Relaxed structures from a DFT study of an adlayer of Cp on Mo(321)

They can include metastable forms and reference structures, such as a clean host or a free molecule. Learned potentials proposed many of the starting structures, and made any amorphous part.

A slab (C25H25Mo66), relaxed in rev-vdW-DF2 with the first 30 atoms held:
116
Lattice="9.9571 0 0 -1.9914 11.1768 0 0 0 27.5" pbc="T T F"
Mo 0 0 6
Mo 7.966 1.863 6
Mo 5.974 3.726 6
Mo 3.983 5.588 6
Mo 1.991 7.451 6
Mo 0 9.314 6
Mo 2.987 0.532 6.841
Mo 0.996 2.395 6.841
Mo 8.961 4.258 6.841
Mo 6.97 6.121 6.841
Mo 4.978 7.983 6.841
Mo 2.987 9.846 6.841
Mo 5.974 1.065 7.683
Mo 3.983 2.927 7.683
Mo 1.991 4.79 7.683
Mo 0 6.653 7.683
Mo 7.966 8.516 7.683
Mo 5.974 10.379 7.683
Mo 8.961 1.597 8.525
Mo 6.97 3.46 8.525
Mo 4.978 5.322 8.525
Mo 2.987 7.185 8.525
Mo 0.996 9.048 8.525
Mo -0.996 10.911 8.525
Mo 3.983 0.266 9.366
Mo 1.991 2.129 9.366
Mo 0 3.992 9.366
Mo 7.966 5.854 9.366
Mo 5.974 7.717 9.366
Mo 3.983 9.58 9.366
Mo 6.979 0.81 10.219
Mo 3.001 4.518 10.223
Mo 1.017 6.387 10.228
Mo -0.978 8.255 10.232
Mo 6.986 10.112 10.205
Mo 4.978 2.673 10.254
Mo 6.003 5.048 11.032
Mo 4.004 6.907 11.032
Mo 0.044 10.61 11.041
Mo 0.041 1.314 11.06
Mo 7.995 3.217 11.058
Mo 2.031 8.775 11.073
Mo 4.989 0.006 11.87
Mo 2.991 1.823 11.876
Mo 1.022 3.743 11.898
Mo -0.946 5.57 11.896
Mo 6.986 7.436 11.872
Mo 5.001 9.337 11.884
Mo 7.954 0.544 12.668
Mo -0.029 7.908 12.737
Mo 5.959 2.358 12.75
Mo 3.957 4.243 12.842
Mo 1.978 6.139 12.751
Mo 7.952 9.848 12.838
Mo 5.005 6.748 13.391
Mo 0.956 1.021 13.463
Mo 8.96 2.898 13.517
Mo 6.944 4.764 13.503
Mo 3.008 8.503 13.518
Mo 1.017 10.334 13.525
Mo 7.884 7.123 14.226
Mo 3.987 1.535 14.35
Mo 1.981 3.43 14.273
Mo 6.049 9.074 14.343
Mo 4.046 10.899 14.38
Mo -0.106 5.282 14.578
C 5.005 5.037 14.875
C 8.118 1.711 15.127
C 9.554 1.265 15.205
C 3.636 4.531 15.222
H 7.844 2.774 15.325
H 5.128 6.071 15.31
C 7.431 10.911 15.261
C 5.996 4.045 15.366
H 1.722 7.864 15.52
C 1.768 8.956 15.527
H 3.053 5.343 15.641
H -0.425 9.334 15.645
C 0.579 9.744 15.646
C 5.194 2.839 15.725
C 7.284 0.744 15.829
C 3.771 3.212 15.89
H -1.758 10.465 15.891
C 6.027 10.664 15.854
C 0.96 11.099 15.934
C 2.918 9.744 15.97
H 0.137 1.64 16.099
H 7.093 6.806 16.087
H 6.667 4.377 16.17
C 2.423 11.132 16.166
H 2.258 0.636 16.381
C 6.704 7.812 16.399
H 5.601 2.256 16.547
C 0.908 4.389 16.491
H 1.648 3.605 16.65
C 1.128 5.809 16.56
H 2.08 6.325 16.608
H 4.52 7.136 16.594
H 3.666 9.318 16.643
H 6.77 1.038 16.749
C -0.492 4.172 16.697
C -0.121 6.437 16.738
H 5.972 10.119 16.8
H 3.333 3.014 16.878
H 8.994 3.209 16.856
C 8.843 5.426 16.852
H -0.262 7.5 16.872
H 4.81 0.54 17.002
C 5.371 7.66 17.023
H 7.813 5.577 17.154
C 7.485 8.497 17.439
H -1.435 8.81 17.367
C 5.362 8.279 18.252
C 6.676 8.803 18.505
H 4.506 8.356 18.921
H 6.975 9.364 19.39

A slab (C25H25Mo66), relaxed in rev-vdW-DF2 with the first 30 atoms held:
116
Lattice="9.9571 0 0 -1.9914 11.1768 0 0 0 27.5" pbc="T T F"
Mo 0 0 6
Mo 7.966 1.863 6
Mo 5.974 3.726 6
Mo 3.983 5.588 6
Mo 1.991 7.451 6
Mo 0 9.314 6
Mo 2.987 0.532 6.841
Mo 0.996 2.395 6.841
Mo 8.961 4.258 6.841
Mo 6.97 6.121 6.841
Mo 4.978 7.983 6.841
Mo 2.987 9.846 6.841
Mo 5.974 1.065 7.683
Mo 3.983 2.927 7.683
Mo 1.991 4.79 7.683
Mo 0 6.653 7.683
Mo 7.966 8.516 7.683
Mo 5.974 10.379 7.683
Mo 8.961 1.597 8.525
Mo 6.97 3.46 8.525
Mo 4.978 5.322 8.525
Mo 2.987 7.185 8.525
Mo 0.996 9.048 8.525
Mo -0.996 10.911 8.525
Mo 3.983 0.266 9.366
Mo 1.991 2.129 9.366
Mo 0 3.992 9.366
Mo 7.966 5.854 9.366
Mo 5.974 7.717 9.366
Mo 3.983 9.58 9.366
Mo 6.989 0.8 10.205
Mo 4.986 2.664 10.24
Mo 3.003 4.5 10.217
Mo 1.012 6.388 10.215
Mo -0.981 8.255 10.217
Mo 6.985 10.133 10.221
Mo 0.03 1.341 11.049
Mo 6.016 5.053 11.026
Mo 4.004 6.895 11.04
Mo 8.004 3.165 11.054
Mo 2.016 8.774 11.066
Mo 0.027 10.649 11.056
Mo 5.005 0.006 11.875
Mo 2.996 1.847 11.916
Mo 1.038 3.752 11.905
Mo -0.956 5.582 11.867
Mo 6.962 7.452 11.854
Mo 4.992 9.296 11.855
Mo 6.018 2.385 12.736
Mo 1.993 6.099 12.747
Mo -0.03 7.935 12.721
Mo 7.971 9.822 12.731
Mo 7.978 0.49 12.785
Mo 4.016 4.248 12.823
Mo 7.016 4.8 13.41
Mo 4.949 6.689 13.474
Mo 2.989 8.492 13.525
Mo 0.982 10.372 13.527
Mo 0.969 1.058 13.582
Mo 9.031 2.999 13.555
Mo 7.918 7.159 14.218
Mo 3.936 10.841 14.211
Mo 4.039 1.542 14.421
Mo 2.033 3.535 14.373
Mo 6.033 8.889 14.353
Mo -0.11 5.401 14.579
C 4.533 4.959 14.94
C 7.966 0.535 15.019
C 5.549 3.856 14.987
C 7.298 10.962 14.953
H 6.603 4.183 15.288
H 4.969 5.945 15.34
C 8.328 1.933 15.376
H 1.488 7.91 15.377
C 1.683 8.981 15.412
H 7.406 9.939 15.412
C 0.347 0.632 15.588
C -0.211 1.959 15.667
C 0.642 9.927 15.697
H 7.249 0.111 15.783
C 3.364 4.531 15.762
C 2.978 9.549 15.829
H -0.407 9.682 15.817
H 7.601 2.531 15.919
C 5.031 2.796 15.868
C 1.257 11.163 16.084
C 3.629 3.14 16.175
C 2.703 10.981 16.174
H 0.257 2.676 16.33
H 0.996 0.27 16.377
C 8.426 5.987 16.442
C -0.47 6.939 16.428
H -0.597 8.014 16.416
H 2.95 5.24 16.479
H 7.354 6.216 16.497
H 3.599 8.974 16.514
H 5.387 9.489 16.491
H 5.668 2.3 16.604
H 2.723 0.75 16.652
C 9.002 4.706 16.702
C 0.751 6.247 16.655
C 0.45 4.871 16.847
H 1.724 6.706 16.792
C 5.985 8.604 16.772
H 8.441 3.804 16.911
H 5.251 0.27 16.994
H 4.35 7.047 16.98
H 3.164 2.733 17.08
H 1.156 4.128 17.207
C 5.294 7.453 17.337
H 7.799 9.695 17.592
C 7.119 8.845 17.656
C 6.018 6.991 18.419
C 7.145 7.861 18.621
H 5.776 6.117 19.023
H 7.893 7.752 19.405

A slab (C30H30Mo66), relaxed in rev-vdW-DF2 with the first 30 atoms held:
126
Lattice="9.9571 0 0 -1.9914 11.1768 0 0 0 27.5" pbc="T T F"
Mo 0 0 6
Mo 7.966 1.863 6
Mo 5.974 3.726 6
Mo 3.983 5.588 6
Mo 1.991 7.451 6
Mo 0 9.314 6
Mo 2.987 0.532 6.841
Mo 0.996 2.395 6.841
Mo 8.961 4.258 6.841
Mo 6.97 6.121 6.841
Mo 4.978 7.983 6.841
Mo 2.987 9.846 6.841
Mo 5.974 1.065 7.683
Mo 3.983 2.927 7.683
Mo 1.991 4.79 7.683
Mo 0 6.653 7.683
Mo 7.966 8.516 7.683
Mo 5.974 10.379 7.683
Mo 8.961 1.597 8.525
Mo 6.97 3.46 8.525
Mo 4.978 5.322 8.525
Mo 2.987 7.185 8.525
Mo 0.996 9.048 8.525
Mo -0.996 10.911 8.525
Mo 3.983 0.266 9.366
Mo 1.991 2.129 9.366
Mo 0 3.992 9.366
Mo 7.966 5.854 9.366
Mo 5.974 7.717 9.366
Mo 3.983 9.58 9.366
Mo 6.989 0.797 10.236
Mo 4.989 2.655 10.211
Mo 3.006 4.522 10.236
Mo 1.006 6.381 10.211
Mo -0.977 8.248 10.236
Mo 6.98 10.107 10.211
Mo 0.023 1.299 11.026
Mo 7.99 3.196 11.04
Mo 5.997 5.025 11.026
Mo 4.008 6.922 11.04
Mo 2.015 8.751 11.026
Mo 0.025 10.647 11.04
Mo 3.023 1.863 11.936
Mo 1.039 3.701 11.853
Mo -0.96 5.588 11.936
Mo 7.013 7.427 11.853
Mo 5.014 9.313 11.935
Mo 3.031 11.152 11.853
Mo 7.942 0.531 12.767
Mo 5.999 2.359 12.793
Mo 3.959 4.257 12.767
Mo 2.016 6.084 12.793
Mo -0.024 7.983 12.767
Mo 7.99 9.81 12.792
Mo 9.137 2.969 13.456
Mo 5.154 6.693 13.457
Mo 1.172 10.419 13.456
Mo 0.962 1.012 13.586
Mo 6.936 4.737 13.587
Mo 2.954 8.462 13.587
Mo 3.882 1.587 14.332
Mo -0.101 5.313 14.333
Mo 5.874 9.038 14.332
Mo 1.987 3.4 14.36
Mo 7.963 7.126 14.361
Mo 3.98 10.851 14.36
C 7.046 1.619 14.855
C 3.063 5.344 14.854
C -0.92 9.07 14.854
C 6.287 2.919 14.989
C 2.304 6.643 14.988
C -1.679 10.371 14.988
C 8.45 1.885 15.266
C 4.467 5.609 15.268
C 0.484 9.335 15.267
H 5.307 2.847 15.517
H 1.326 6.572 15.517
H 7.299 10.3 15.515
C 1.222 0.182 15.605
C 7.195 3.908 15.605
C 3.214 7.632 15.605
H 6.568 0.966 15.663
C 8.534 3.284 15.661
H 2.585 4.69 15.662
C 4.551 7.005 15.664
H -1.401 8.419 15.663
C 0.568 10.732 15.663
H 8.971 1.112 15.819
H 4.987 4.834 15.818
H 1.004 8.561 15.817
H 0.869 0.72 16.489
H 9.212 3.53 16.476
H 6.843 4.446 16.49
H 5.23 7.252 16.478
H 2.861 8.169 16.49
H 1.247 10.979 16.477
H 3.276 1.532 16.566
H 0.786 2.468 16.622
C 3.035 2.594 16.65
H -0.705 5.26 16.571
H 6.764 6.194 16.623
C -0.943 6.324 16.645
H 5.267 8.98 16.564
H 2.779 9.919 16.622
C 5.029 10.043 16.646
C 1.67 3.059 16.82
C 7.647 6.785 16.822
C 3.664 10.509 16.82
C 3.855 3.454 17.456
C -0.125 7.185 17.454
C 5.85 10.902 17.451
H 4.931 3.356 17.591
H 0.952 7.09 17.588
H 6.927 10.804 17.585
C 5.695 0.453 17.684
C 1.707 4.18 17.684
C 7.683 7.904 17.687
H 4.832 1.015 18.037
H 0.844 4.742 18.036
H 6.819 8.463 18.042
C 7.035 0.694 18.053
C 3.047 4.422 18.055
C -0.934 8.149 18.057
H 7.382 1.502 18.696
H 3.392 5.23 18.699
H -0.59 8.957 18.702

A slab (C30H30Mo66), relaxed in rev-vdW-DF2 with the first 30 atoms held:
126
Lattice="9.9571 0 0 -1.9914 11.1768 0 0 0 27.5" pbc="T T F"
Mo 0 0 6
Mo 7.966 1.863 6
Mo 5.974 3.726 6
Mo 3.983 5.588 6
Mo 1.991 7.451 6
Mo 0 9.314 6
Mo 2.987 0.532 6.841
Mo 0.996 2.395 6.841
Mo 8.961 4.258 6.841
Mo 6.97 6.121 6.841
Mo 4.978 7.983 6.841
Mo 2.987 9.846 6.841
Mo 5.974 1.065 7.683
Mo 3.983 2.927 7.683
Mo 1.991 4.79 7.683
Mo 0 6.653 7.683
Mo 7.966 8.516 7.683
Mo 5.974 10.379 7.683
Mo 8.961 1.597 8.525
Mo 6.97 3.46 8.525
Mo 4.978 5.322 8.525
Mo 2.987 7.185 8.525
Mo 0.996 9.048 8.525
Mo -0.996 10.911 8.525
Mo 3.983 0.266 9.366
Mo 1.991 2.129 9.366
Mo 0 3.992 9.366
Mo 7.966 5.854 9.366
Mo 5.974 7.717 9.366
Mo 3.983 9.58 9.366
Mo 6.981 0.809 10.226
Mo 4.998 2.652 10.208
Mo 2.995 4.528 10.233
Mo 1.019 6.376 10.202
Mo -0.984 8.252 10.22
Mo 6.99 10.106 10.186
Mo 7.99 3.189 11.028
Mo 6.013 5.052 11.046
Mo 4.006 6.918 11.027
Mo 2.035 8.78 11.048
Mo 0.029 10.646 11.029
Mo 0.043 1.317 11.056
Mo 3.057 1.837 11.904
Mo 1.017 3.697 11.885
Mo -0.928 5.566 11.897
Mo 6.987 7.434 11.875
Mo 5.053 9.297 11.893
Mo 3.02 11.161 11.878
Mo 8.015 0.51 12.715
Mo 4.016 4.226 12.707
Mo 0.036 7.951 12.697
Mo 5.986 2.404 12.823
Mo 1.993 6.13 12.821
Mo 7.969 9.812 12.788
Mo 6.99 4.81 13.496
Mo 3.031 8.542 13.503
Mo 1.036 1.085 13.556
Mo 8.98 2.911 13.584
Mo 4.992 6.642 13.575
Mo 1.021 10.371 13.558
Mo 3.947 1.561 14.299
Mo 2.039 3.382 14.31
Mo -0.056 5.311 14.289
Mo 8.001 7.128 14.306
Mo 5.943 9.061 14.322
Mo 4.056 10.867 14.297
C -0.537 9.021 14.915
C 7.55 1.483 15.002
C 3.516 5.2 14.958
C 8.068 9.739 15.002
C 6.105 2.014 15.097
C 6.283 3.516 15.136
C 2.091 5.765 15.056
C 2.304 7.252 15.139
H 3.703 4.211 15.429
H -0.433 8.011 15.394
C -1.564 11.148 15.371
H 7.768 0.504 15.472
C 8.406 2.513 15.611
C 7.665 3.754 15.552
C 4.405 6.19 15.586
C 3.695 7.455 15.551
C 0.451 9.89 15.575
C 1.83 0.01 15.696
H 5.503 4.047 15.677
H 1.52 7.787 15.671
H 7.445 9.263 15.81
H 9.674 0.529 15.979
H 1.63 5.443 16.01
H 5.686 1.731 16.079
H 7.859 4.499 16.308
H 3.906 8.184 16.318
H 1.156 9.531 16.323
H 2.191 0.697 16.444
H 9.106 2.312 16.422
H 5.084 5.941 16.402
H 3.721 1.43 16.608
H 1.122 2.277 16.601
H -0.429 5.068 16.57
H 7.002 6.092 16.557
H 5.536 8.764 16.622
H 3.023 9.806 16.557
C -0.679 6.135 16.672
C 5.293 9.831 16.732
C 3.38 2.458 16.774
C 1.991 2.885 16.847
C 7.914 6.641 16.789
C 3.929 10.34 16.838
C 0.134 6.976 17.494
C 4.133 3.342 17.593
C 6.096 10.651 17.585
C 5.947 0.244 17.741
C 1.95 3.997 17.72
H 1.203 6.856 17.664
C 7.954 7.748 17.662
H 5.205 3.28 17.778
H 7.162 10.527 17.765
H 1.05 4.514 18.045
H 7.09 8.311 18.006
H 5.081 0.805 18.088
C -0.672 7.96 18.073
C 7.275 0.447 18.173
C 3.258 4.285 18.154
H -0.331 8.752 18.74
H 3.541 5.094 18.826
H 7.606 1.221 18.864

A slab (C30H30Mo66), relaxed in rev-vdW-DF2 with the first 30 atoms held:
126
Lattice="9.9571 0 0 -1.9914 11.1768 0 0 0 27.5" pbc="T T F"
Mo 0 0 6
Mo 7.966 1.863 6
Mo 5.974 3.726 6
Mo 3.983 5.588 6
Mo 1.991 7.451 6
Mo 0 9.314 6
Mo 2.987 0.532 6.841
Mo 0.996 2.395 6.841
Mo 8.961 4.258 6.841
Mo 6.97 6.121 6.841
Mo 4.978 7.983 6.841
Mo 2.987 9.846 6.841
Mo 5.974 1.065 7.683
Mo 3.983 2.927 7.683
Mo 1.991 4.79 7.683
Mo 0 6.653 7.683
Mo 7.966 8.516 7.683
Mo 5.974 10.379 7.683
Mo 8.961 1.597 8.525
Mo 6.97 3.46 8.525
Mo 4.978 5.322 8.525
Mo 2.987 7.185 8.525
Mo 0.996 9.048 8.525
Mo -0.996 10.911 8.525
Mo 3.983 0.266 9.366
Mo 1.991 2.129 9.366
Mo 0 3.992 9.366
Mo 7.966 5.854 9.366
Mo 5.974 7.717 9.366
Mo 3.983 9.58 9.366
Mo 6.991 0.797 10.236
Mo 4.991 2.655 10.211
Mo 3.008 4.522 10.236
Mo 1.008 6.381 10.211
Mo -0.975 8.248 10.236
Mo 6.982 10.107 10.211
Mo 0.026 1.299 11.026
Mo 7.994 3.196 11.04
Mo 6 5.025 11.026
Mo 4.011 6.922 11.04
Mo 2.017 8.751 11.026
Mo 0.028 10.648 11.04
Mo 3.027 1.863 11.936
Mo 1.044 3.701 11.853
Mo -0.956 5.588 11.936
Mo 7.018 7.427 11.853
Mo 5.019 9.314 11.936
Mo 3.035 11.153 11.853
Mo 7.947 0.532 12.767
Mo 6.005 2.359 12.793
Mo 3.965 4.258 12.768
Mo 2.022 6.085 12.794
Mo -0.018 7.983 12.767
Mo 7.997 9.81 12.793
Mo 9.145 2.969 13.456
Mo 5.161 6.695 13.455
Mo 1.178 10.421 13.456
Mo 0.969 1.012 13.588
Mo 6.943 4.737 13.587
Mo 2.96 8.463 13.586
Mo 3.892 1.589 14.334
Mo -0.093 5.312 14.333
Mo 5.883 9.039 14.333
Mo 1.997 3.401 14.361
Mo 7.97 7.126 14.361
Mo 3.988 10.852 14.361
C 7.058 1.618 14.853
C 3.074 5.345 14.855
C -0.909 9.068 14.854
C 6.298 2.918 14.988
C 2.316 6.645 14.99
C -1.667 10.368 14.989
C 8.461 1.883 15.267
C 4.479 5.61 15.266
C 0.496 9.333 15.267
H 5.32 2.846 15.517
H 1.336 6.574 15.516
H 7.311 10.296 15.517
C 1.234 0.179 15.606
C 7.208 3.906 15.606
C 3.225 7.633 15.606
H 6.58 0.965 15.662
C 8.545 3.279 15.665
H 2.595 4.691 15.664
C 4.563 7.007 15.662
H -1.386 8.414 15.663
C 0.579 10.729 15.664
H 8.983 1.108 15.816
H 4.999 4.836 15.817
H 1.017 8.559 15.816
H 0.881 0.718 16.491
H 9.225 3.525 16.479
H 6.856 4.446 16.49
H 5.242 7.253 16.478
H 2.874 8.173 16.489
H 1.26 10.976 16.477
H 3.296 1.527 16.57
H 0.808 2.468 16.624
C 3.059 2.591 16.647
H -0.688 5.253 16.569
H 6.782 6.197 16.631
C -0.924 6.317 16.65
H 5.293 8.982 16.569
H 2.802 9.921 16.631
C 5.054 10.045 16.651
C 1.694 3.056 16.824
C 7.669 6.785 16.826
C 3.688 10.511 16.826
C 3.881 3.45 17.453
C -0.1 7.175 17.453
C 5.875 10.906 17.454
H 4.958 3.352 17.586
H 0.977 7.074 17.586
H 6.952 10.808 17.587
C 5.72 0.455 17.689
C 1.734 4.176 17.689
C 7.713 7.906 17.69
H 4.858 1.017 18.043
H 0.872 4.737 18.044
H 6.852 8.47 18.045
C 7.061 0.698 18.056
C 3.075 4.417 18.056
C -0.903 8.144 18.057
H 7.408 1.507 18.697
H 3.422 5.225 18.7
H -0.553 8.952 18.698
